Relaxed structures: amorphous Zr0.8Ga0.2O1.63N0.18 on 4H-SiC

The learned potential PET-MAD made the insulator by melting and quenching. DFT then relaxed each cell, the stacks only partly.

A cell of the glass alone (Ga7N7O60Zr30), relaxed in r2SCAN:
104
Lattice="11.0878 -0.0392 0.3072 -0.0392 11.1484 0.0046 0.3072 0.0046 11.0813" pbc="T T T"
O 0.015 4.12 0.291
Zr 9.438 5.199 0.318
O 8.825 7.212 0.303
Zr 2.496 7.513 0.401
Zr 5.365 5.536 0.454
Zr 1.118 11.078 0.613
N 0.52 6.984 0.842
Zr 5.36 9.245 0.813
O 7.415 9.254 0.885
N 5.622 3.262 0.983
O 2.929 3.196 1.165
Ga 8.336 10.818 1.206
O 3.521 5.962 1.341
O 10.12 10.134 1.267
N 0.152 1.642 1.388
O 7.209 5.387 1.366
O 8.822 3.213 1.49
Ga 1.124 3.274 1.514
O 3.404 9.02 1.493
O 3.656 0.908 1.987
O 5.73 7.318 2.069
Zr 7.798 7.359 2.069
O 9.395 5.98 2.507
O 1.256 10.469 2.51
Zr 7.331 3.662 2.6
O 5.571 10.293 2.586
Zr 0.24 6.202 2.708
Zr 4.224 2.721 2.792
O 8.35 0.292 2.941
O 0.874 4.269 3.123
O 2.051 7.224 3.208
Zr 3.27 10.343 3.202
Zr 4.038 6.728 3.279
Zr 10.422 0.645 3.427
O 6.128 2.114 3.413
O 8.432 8.486 3.487
O 4.67 4.76 3.677
Zr 6.5 0.142 4.106
O 4.275 8.584 4.178
O 10.001 2.367 4.278
O 2.957 2.842 4.378
O 7.853 4.261 4.432
O 0.933 0.947 4.47
N 4.445 0.162 4.745
O 10.933 7.361 4.675
Zr 0.83 2.912 4.831
Ga 9.604 8.63 4.812
O 2.219 9.701 5.037
O 3.253 6.37 5.191
O 9.932 10.42 5.167
Zr 1.717 7.711 5.367
Zr 3.643 4.475 5.637
O 6.542 9.8 5.642
O 7.821 1.322 5.773
Zr 8.544 3.276 5.939
Zr 4.515 9.412 6.008
Ga 3.878 1.303 6.088
O 1.71 4.246 6.196
Zr 0.799 10.902 6.203
O 4.758 2.882 6.43
O 8.947 8.155 6.428
O 10.507 3.145 6.611
Ga 8.882 0.1 6.654
O 2.106 1.524 6.687
O 5.602 7.458 6.682
O 0.43 8.87 6.67
O 0.853 6.532 7.103
O 3.14 8.261 7.098
O 9.45 5.241 7.311
Zr 7.168 8.468 7.323
O 4.595 0.106 7.433
O 7.196 3.849 7.405
O 10.423 0.528 7.466
O 4.129 5.209 7.522
Zr 0.21 4.54 7.674
Zr 10.06 7.214 7.884
O 7.772 10.452 7.963
O 1.821 10.602 8.071
Zr 5.286 3.61 8.305
O 7.985 7.011 8.548
Zr 1.654 8.679 8.474
Zr 4.689 6.947 8.57
O 5.594 9.032 8.608
Ga 7.948 5.055 8.701
Zr 1.917 1.452 8.799
Zr 6 11.097 8.792
O 0.562 2.986 8.965
O 3.569 2.719 9.235
O 10.718 8.484 9.353
N 6.087 1.967 9.485
N 5.905 5.287 9.506
O 10.576 5.771 9.546
O 2.818 7.169 9.457
O 0.367 0.682 10.013
N 8.694 3.883 10.076
O 2.893 0.633 10.469
O 1.634 9.203 10.604
Ga 7.375 2.655 10.732
O 5.051 7.541 10.713
O 5.395 10.902 10.762
Zr 4.479 1.82 10.954
Zr 10.401 2.237 10.972
O 8.589 1.085 11.075
Zr 10.758 8.395 11.343

A cell of the glass alone (Ga7N7O60Zr30), relaxed in r2SCAN:
104
Lattice="11.2612 0.1571 0.1295 0.1571 10.7683 -0.3493 0.1295 -0.3493 10.8548" pbc="T T T"
O 2.081 10.404 -0.158
Zr 9.648 9.069 -0.105
O 5.386 0.409 0.377
Zr 0.448 2.708 0.549
Ga 4.341 4.617 0.782
O 5.154 6.255 0.887
Zr 6.867 1.825 1.04
O 1.614 6.099 0.951
Zr 7.282 6.512 1.003
O 5.542 3.239 1.086
N 6.607 8.544 1.096
Zr 10.555 5.942 1.193
O 8.752 5.025 1.529
O 9.173 7.546 1.555
O 2.632 1.55 1.778
Zr 1.532 10.642 1.836
O 11.136 1.38 1.943
O 0.284 4.094 1.927
O 9.678 10.026 1.913
Zr 4.516 7.871 2.023
O 3.476 9.61 2.061
O 3.239 4.166 2.231
O 8.417 2.558 2.353
O 7.088 0.498 2.658
Ga 7.015 9.479 2.673
Zr 1.811 5.536 2.872
O 6.776 5.972 3.038
O 0.632 9.271 3.036
O 11.186 6.594 3.178
Zr 9.062 0.922 3.345
O 3.273 6.886 3.262
Zr 9.972 8.396 3.32
Zr 8.178 4.49 3.411
Zr 3.086 2.581 3.559
N 5.495 8.693 3.651
O 4.736 1.417 3.88
Zr 4.145 10.231 3.965
O 2.11 0.613 4.142
O 8.948 6.537 4.184
N 8.195 9.173 4.174
O 1.363 3.374 4.356
O 6.728 3.527 4.514
Zr 7.04 7.252 4.748
O 10.637 0.907 4.774
N 9.666 3.918 4.877
O 1.604 5.939 5.049
O 2.808 9.16 5.046
Zr 0.904 10 5.02
Ga 6.124 1.857 5.06
O 3.832 3.76 5.073
O 7.873 1.171 5.237
Ga 11.082 2.676 5.208
O 5.126 6.545 5.26
O 10.917 8.476 5.344
Zr 10.629 5.994 5.351
Zr 3.246 7.122 5.642
O 5.292 0.06 5.927
O 7.394 5.425 6.033
Zr 7.572 10.116 6.143
Zr 5.323 4.736 6.248
Zr 8.233 3.396 6.424
Zr 2.071 4.103 6.387
O 7.145 8.216 6.571
O 0.59 2.374 6.761
O 9.587 6.871 6.825
O 11.359 4.953 6.87
N 6.216 2.793 6.97
O 0.981 9.735 7.012
N 3.49 5.535 7.092
O 9.275 10.185 7.196
O 3.275 2.417 7.324
O 3.521 8.171 7.415
Zr 4.48 0.83 7.648
Zr 10.518 8.514 7.596
O 9.272 2.108 7.693
O 8.952 4.551 7.984
O 5.962 5.581 8.079
Zr 7.899 6.411 8.087
O 6.494 0.329 8.182
O 0.905 7.316 8.219
Zr 10.751 3.563 8.395
O 1.615 4.159 8.507
Ga 6.606 2.179 8.728
Zr 4.475 6.847 8.674
Zr 1.941 9.097 8.795
O 3.322 -0.169 8.918
Ga 3.2 3.25 9.03
O 8.994 7.969 9.004
O 5.918 8.142 9.163
Zr 9.359 0.609 9.251
O 4.794 2.034 9.412
N 10.942 9.796 9.466
Zr 1.516 5.935 9.747
O 10.733 1.965 9.892
O 2.908 7.465 9.887
O 3.721 4.757 9.975
O 7.821 5.841 10.026
O 7.803 2.031 10.079
O 8.3 10.286 10.348
O 2.352 2.267 10.38
O 11.154 4.461 10.368
Ga 6.641 9.261 10.386
O 11.175 7.141 10.737
Zr 3.613 0.669 10.83

A cell of the glass alone (Ga7N7O60Zr30), relaxed in r2SCAN:
104
Lattice="11.2686 0.2527 -0.1633 0.2527 11.1003 -0.0629 -0.1633 -0.0629 11.205" pbc="T T T"
Ga 8.346 4.117 -0.121
Ga 10.662 1.209 -0.028
O 1.834 6.598 -0.014
O 7.09 5.694 0.128
Zr 5.871 8.757 0.071
N 4.516 7.289 0.174
O 3.48 2.702 0.259
Zr 11.08 6.726 0.43
Zr 9.299 9.403 0.491
O 7.07 2.987 0.555
N 9.761 5.096 0.827
O 11.189 8.873 0.94
O 6.067 0.207 0.964
O 0.951 0.9 0.982
Zr 5.1 4.365 1.014
O 7.483 8.432 1.308
Zr 7.97 1.239 1.39
Ga 3.144 7.013 1.448
O 9.776 2.088 1.649
O 3.603 0.577 1.761
Zr 2.176 2.154 1.765
O 0.921 3.787 1.918
Zr 7.85 6.274 2.025
O 3.404 5.271 2.121
O 8.794 10.44 2.14
O 2.785 8.526 2.349
O 5.05 2.891 2.411
Zr 10.189 3.844 2.52
O 6.066 5.237 2.506
O 0.726 6.559 2.526
Ga 1.027 8.536 2.634
O 9.431 7.465 2.762
Zr 5.264 0.801 2.976
O 8.412 4.661 3.206
N 7.245 1.756 3.353
Zr 1.948 4.825 3.598
O 6.901 7.39 3.556
Zr 8.112 9.067 3.569
O 2.337 2.651 3.706
O 6.211 10.122 3.701
Zr 6.497 3.759 3.933
O 11.199 4.933 3.972
O 0.197 8.916 4.217
Zr 10.898 7.067 4.39
O 3.999 0.655 4.507
O 10.121 2.621 4.518
O 8.993 10.571 4.66
O 1.721 6.603 4.839
Zr 8.455 1.485 5.126
O 4.748 3.535 5.068
Ga 6.091 7.085 5.126
O 9.366 8.152 5.286
O 2.043 4.15 5.612
O 6.555 5.393 5.622
O 4.322 6.77 5.578
Zr 5.239 10.344 5.61
Zr 3.022 2.177 5.687
O 7.655 3.246 5.675
O 6.59 8.659 5.941
Zr 10.412 9.847 5.903
O 6.534 0.646 6.018
Zr 0.038 3.474 5.952
O 10.65 5.872 6.184
O 3.439 9.371 6.284
Zr 2.545 7.536 6.497
N 1.183 1.783 6.606
Zr 4.564 4.91 6.579
O 9.625 0.63 6.781
O 0.514 8.085 6.768
O 4.045 0.725 7.004
Zr 7.723 4.547 7.323
O 3.704 3.211 7.446
O 10.057 3.67 7.492
Zr 10.203 7.176 7.647
O 9.517 9.179 7.708
O 3.118 5.981 7.78
N 8.201 6.755 7.791
O 5.572 10.027 7.793
Zr 6.025 1.117 7.92
Zr 7.423 8.875 7.857
O 5.91 4.634 8.016
O 7.626 2.375 8.166
Zr 3.626 10.188 8.286
Ga 1.047 1.397 8.403
O 2.758 8.373 8.637
O 7.665 10.915 8.573
Zr 9.038 0.997 8.755
O 11.057 0.788 9.218
O 2.617 0.794 9.307
O 1.222 3.155 9.327
Zr 10.59 4.166 9.308
O 11.002 6.139 9.296
Zr 3.32 3.121 9.369
O 8.449 4.774 9.389
O 5.017 1.86 9.607
N 6.718 8.193 9.667
Ga 7.787 6.605 9.778
Zr 3.133 6.685 9.814
O 3.967 4.78 10.25
O 4.442 10.005 10.232
O 9.601 2.65 10.268
O 9.263 7.501 10.702
N 9.185 11.188 10.808
Zr 4.234 0.703 11.118

A cell of the glass alone (Ga7N7O60Zr30), relaxed in r2SCAN:
104
Lattice="10.9929 0.1159 0.113 0.1159 10.9296 -0.0324 0.113 -0.0324 11.1109" pbc="T T T"
Zr 0.374 5.301 0.007
Zr 3.383 6.801 0.095
O 1.301 7.382 0.081
Zr 3.616 10.477 0.245
Zr 2.932 3.137 0.358
O 9.92 1.178 0.529
N 2.22 1.202 0.712
O 2.37 5.051 0.725
O 0.221 9.583 0.665
N 7.774 3.21 0.831
Zr 6.51 1.457 0.924
O 5.193 6.556 0.882
O 7.232 10.163 0.879
Zr 6.336 4.747 1.113
O 7.72 6.358 1.228
Zr 9.283 10.423 1.343
N 4.934 3.065 1.368
Zr 6.605 8.207 1.384
O 4.89 9.41 1.533
Zr 9.836 3.037 1.623
Ga 1.314 8.437 1.72
N 10.207 5.07 1.84
O 2.449 9.91 2.211
O 2.824 7.412 2.313
Ga 9.182 6.493 2.425
O 8.767 8.414 2.365
O 7.703 0.911 2.485
Zr 1.884 0.943 2.835
O 0.068 1.859 2.815
O 2.588 2.887 3.089
O 0.332 7.703 3.149
O 5.912 5.001 3.208
O 5.917 7.9 3.289
Zr 4.492 3.478 3.375
Zr 4.238 9.217 3.425
O 10.236 10.533 3.357
O 3.747 0.417 3.736
O 8.969 2.927 3.711
Ga 9.872 8.81 3.868
Ga 7.521 1.831 4.053
Zr 1.935 6.577 4.149
O 0.726 4.897 4.295
O 3.506 5.073 4.322
O 8.944 6.382 4.345
O 5.824 2.394 4.429
Zr 5.316 6.431 4.576
O 3.75 7.694 4.698
O 1.415 1.174 4.837
Zr 10.341 1.25 4.873
Zr 9.645 4.47 4.908
O 5.497 10.028 5.052
Zr 1.718 3.316 5.169
O 8.164 0.742 5.398
Ga 4.228 0.688 5.514
O 9.54 8.723 5.642
O 7.763 3.954 5.774
O 6.695 7.409 5.886
N 10.742 3.03 5.974
N 1.371 7.33 5.976
O 3.566 2.461 6.079
O 5.26 5.231 6.448
Zr 6.102 3.353 6.521
Zr 8.73 7.054 6.489
Zr 6.872 10.516 6.461
O 10.775 10.943 6.479
O 5.688 1.194 6.775
O 9.828 5.417 6.783
Zr 0.356 8.826 6.846
O 1.828 4.401 6.93
O 3.357 10.786 6.893
Ga 5.778 6.746 7.439
O 4.128 7.513 7.498
Zr 2.269 6.238 7.814
Zr 10.854 3.98 8.02
O 8.269 10.528 8.022
Ga 9.766 0.523 8.076
Zr 3.026 1.719 8.094
O 7.465 6.677 8.144
O 9.967 8.003 8.092
O 5.801 9.693 8.208
Zr 3.732 9.333 8.305
O 1.165 2.118 8.437
O 6.563 3.159 8.364
O 9.555 2.284 8.549
O 1.657 8.336 8.455
O 0.784 5.479 8.977
O 11.113 10.616 9.154
O 2.776 0.092 9.437
O 9.347 4.69 9.439
O 3.483 5.956 9.426
O 3.621 2.825 9.618
Zr 7.99 3.153 9.697
Zr 7.23 10.076 9.805
Zr 8.189 6.413 10.042
Zr 10.972 8.61 10.075
O 6.831 4.939 10.247
O 7.569 1.165 10.252
O 3.733 8.7 10.306
Zr 0.741 1.166 10.38
O 6.954 8.081 10.41
O 9.181 9.545 10.52
O 5.279 0.324 10.798
O 9.996 6.949 10.78
N 0.592 3.171 11.007

A cell of the glass alone (Ga7N7O60Zr30), relaxed in r2SCAN:
104
Lattice="10.6169 0.0455 0.0415 0.0455 11.1887 -0.555 0.0415 -0.555 11.254" pbc="T T T"
Ga 1.049 5.336 -0.074
O 9.251 10.364 0.037
Zr 2.132 9.14 0.142
Zr 9.595 3.088 0.249
O 7.191 6.749 0.207
Ga 7.937 8.916 0.186
N 6.093 9.381 0.416
O 3.569 10.586 0.413
Zr 6.643 2.364 0.531
O 3.025 2.322 0.728
Zr 5.188 7.382 0.665
O 7.756 4.238 0.804
O 8.389 1.691 1.232
O 2.417 5.01 1.179
O 5.513 0.882 1.448
Zr 8.895 6.061 1.497
O 0.42 1.663 1.577
O 5.124 3.544 1.565
O 8.799 8.171 1.639
O 1.058 8.697 1.688
Ga 9.686 0.467 1.776
O 10.298 4.341 1.847
O 3.752 8.509 1.935
Zr 1.47 3.33 2.017
O 4.955 6.17 2.245
Zr 4.919 10.245 2.168
Ga 4.156 2.001 2.324
O 9.923 10.808 2.837
Zr 10.27 8.672 3.062
O 7.591 5.582 3.197
O 10.05 6.647 3.229
O 5.896 8.619 3.172
O 3.522 0.505 3.407
Zr 5.806 4.595 3.367
O 2.744 2.942 3.473
O 5.295 2.534 3.92
Zr 4.16 7.389 3.924
O 8.45 2.009 4.127
O 5.864 0 4.434
O 8.488 8.433 4.537
Zr 8.648 6.328 4.718
Ga 9.49 0.71 4.813
N 4.769 5.609 4.757
Zr 6.668 9.513 4.782
O 2.426 7.351 4.867
O 0.368 8.993 4.944
Zr 3.564 1.766 5.104
Zr 6.88 1.76 5.278
O 6.909 3.904 5.395
O 4.845 8.791 5.536
O 8.085 -0.208 5.684
O 9.666 5.009 5.699
O 2.141 2.644 6.179
O 10.468 0.628 6.347
O 7.281 6.191 6.316
Zr 9.433 9.569 6.282
O 3.138 0.008 6.451
O 4.96 2.44 6.496
Zr 1.34 7.805 6.491
Zr 5.412 4.944 6.569
O 7.363 9.02 6.739
O 8.12 2.122 7.013
Zr 8.459 4.195 7.043
Ga 1.445 0.185 7.095
Zr 4.202 9.836 7.199
N 9.825 7.787 7.312
O 0.913 9.808 7.398
O 5.77 0.152 7.517
O 3.593 4.736 7.487
O 3.082 8.153 7.634
O 1.379 6.062 7.75
Zr 1.854 3.573 7.883
O 10.405 3.648 7.939
O 5.397 6.525 8.039
Zr 7.292 7.39 8.017
N 8.936 10.75 8.032
Ga 7.106 10.539 8.071
O 6.392 3.822 8.157
O 1.274 1.466 8.448
Zr 9.602 1.599 8.477
Zr 5.369 2.03 8.489
N 8.295 5.589 8.655
Zr 3.441 6.406 8.735
O 5.769 9.198 8.65
Zr 10.234 6.425 8.964
O 3.484 2.548 9.222
O 3.568 -0.27 9.483
Zr 10.208 9.692 9.451
O 8.516 8.131 9.621
N 8.472 2.716 9.789
O 2.389 4.881 9.821
O 0.744 7.859 9.891
O 6.328 0.494 10.114
Zr 7.231 4.506 10.092
O 10.351 0.783 10.326
Zr 1.884 0.88 10.423
O 5.713 2.906 10.357
O 1.367 10.217 10.434
Zr 5.127 10.185 10.394
O 4.976 5.286 10.513
O 3.679 7.496 10.501
O 1.041 2.853 10.884
N 10.021 5.449 10.936
Zr 3.845 3.671 11.004

A cell of the glass alone (Ga7N7O60Zr30), relaxed in r2SCAN:
104
Lattice="11.2341 0.1089 -0.0807 0.1089 11.2739 0.0513 -0.0807 0.0513 11.0481" pbc="T T T"
O 1.12 0.498 0.341
O 4.978 5.497 0.342
Zr 3.587 4.071 0.563
O 6.799 7.762 0.679
Zr 5.785 9.702 0.674
N 7.447 2.731 0.822
Zr 8.875 8.097 0.765
Ga 0.566 4.002 1.05
O 5.841 0.493 1.116
Ga 9.279 2.474 1.055
O 8.811 5.514 1.12
O 3.753 10.123 1.077
O 10.406 9.389 1.206
O 10.053 0.719 1.275
Zr 6.644 4.599 1.357
O 1.977 2.839 1.572
O 7.772 9.667 1.839
N 4.98 3.257 1.87
O 0.425 5.575 2.062
Zr 0.735 1.313 2.376
O 2.99 5.069 2.399
N 10.322 3.299 2.484
O 9.051 7.483 2.757
Zr 6.162 1.644 2.858
O 6.599 5.977 2.91
O 5.35 9.091 2.855
Zr 9.385 10.596 2.862
Zr 9.862 5.47 2.964
O 1.641 10.836 2.99
Zr 3.383 9.678 3.09
O 8.155 0.985 3.231
Zr 7.091 8.103 3.304
O 7.258 3.361 3.445
O 2.474 7.991 3.431
O 4.148 1.42 3.548
Zr 3.4 3.345 3.56
Zr 1.749 6.177 3.589
O 10.646 0.809 3.933
O 10.742 9.529 3.944
O 1.7 2.269 4.132
Zr 9.264 2.465 4.181
O 11.027 6.581 4.356
N 8.178 9.513 4.526
O 6.034 0.447 4.627
O 8.928 4.718 4.64
Zr 6.784 4.992 4.656
O 4.957 3.893 4.828
O 2.545 4.937 4.991
O 7.699 7 5.004
O 3.182 10.435 4.981
Zr 9.809 8.165 5.138
Zr 0.954 10.527 5.066
Ga 4.242 0.598 5.335
O 10.943 3.565 5.369
O 5.353 6.28 5.612
Zr 7.019 10.474 5.97
O 8.657 2.456 6.126
Zr 1.304 2.479 6.208
O 0.359 8.91 6.284
O 0.765 0.599 6.43
O 3.288 1.845 6.367
Zr 4.12 4.904 6.486
Zr 9.537 4.12 6.719
O 7.542 5 6.842
O 5.932 8.915 6.767
Zr 6.826 7.084 6.951
O 8.954 7.869 7.016
N 5.237 0.186 7.162
O 5.188 3.349 7.309
O 8.29 10.786 7.45
O 2.429 4.032 7.53
O 2.949 9.366 7.63
O 0.097 2.955 7.99
Zr 4.342 1.679 8.19
N 5.314 5.842 8.208
Zr 1.196 8.687 8.192
O 10.351 5.429 8.321
O 1.604 6.762 8.32
Zr 4.694 9.806 8.333
Zr 6.623 4.049 8.458
O 8.667 3.554 8.704
Zr 1.101 4.928 8.727
Ga 9.064 8.46 8.779
O 10.622 9.469 8.808
O 7.266 7.667 8.913
Zr 7.736 0.159 9.134
O 6.479 1.893 9.155
O 3.51 0.178 9.335
Ga 10.24 2.537 9.262
O 9.647 0.875 9.595
O 6.187 10.529 9.875
Zr 5.684 6.852 9.981
Zr 9.165 5.211 10.121
O 4.658 8.568 10.102
O 1.443 9.61 10.117
O 4.345 2.828 10.157
O 7.104 5.117 10.211
O 9.611 7.213 10.182
O 8.661 9.778 10.26
O 1.691 4.703 10.631
Zr 10.824 10.574 10.661
N 10.355 3.588 10.81
Ga 2.594 10.871 10.801
Ga 5.854 2.023 11.006
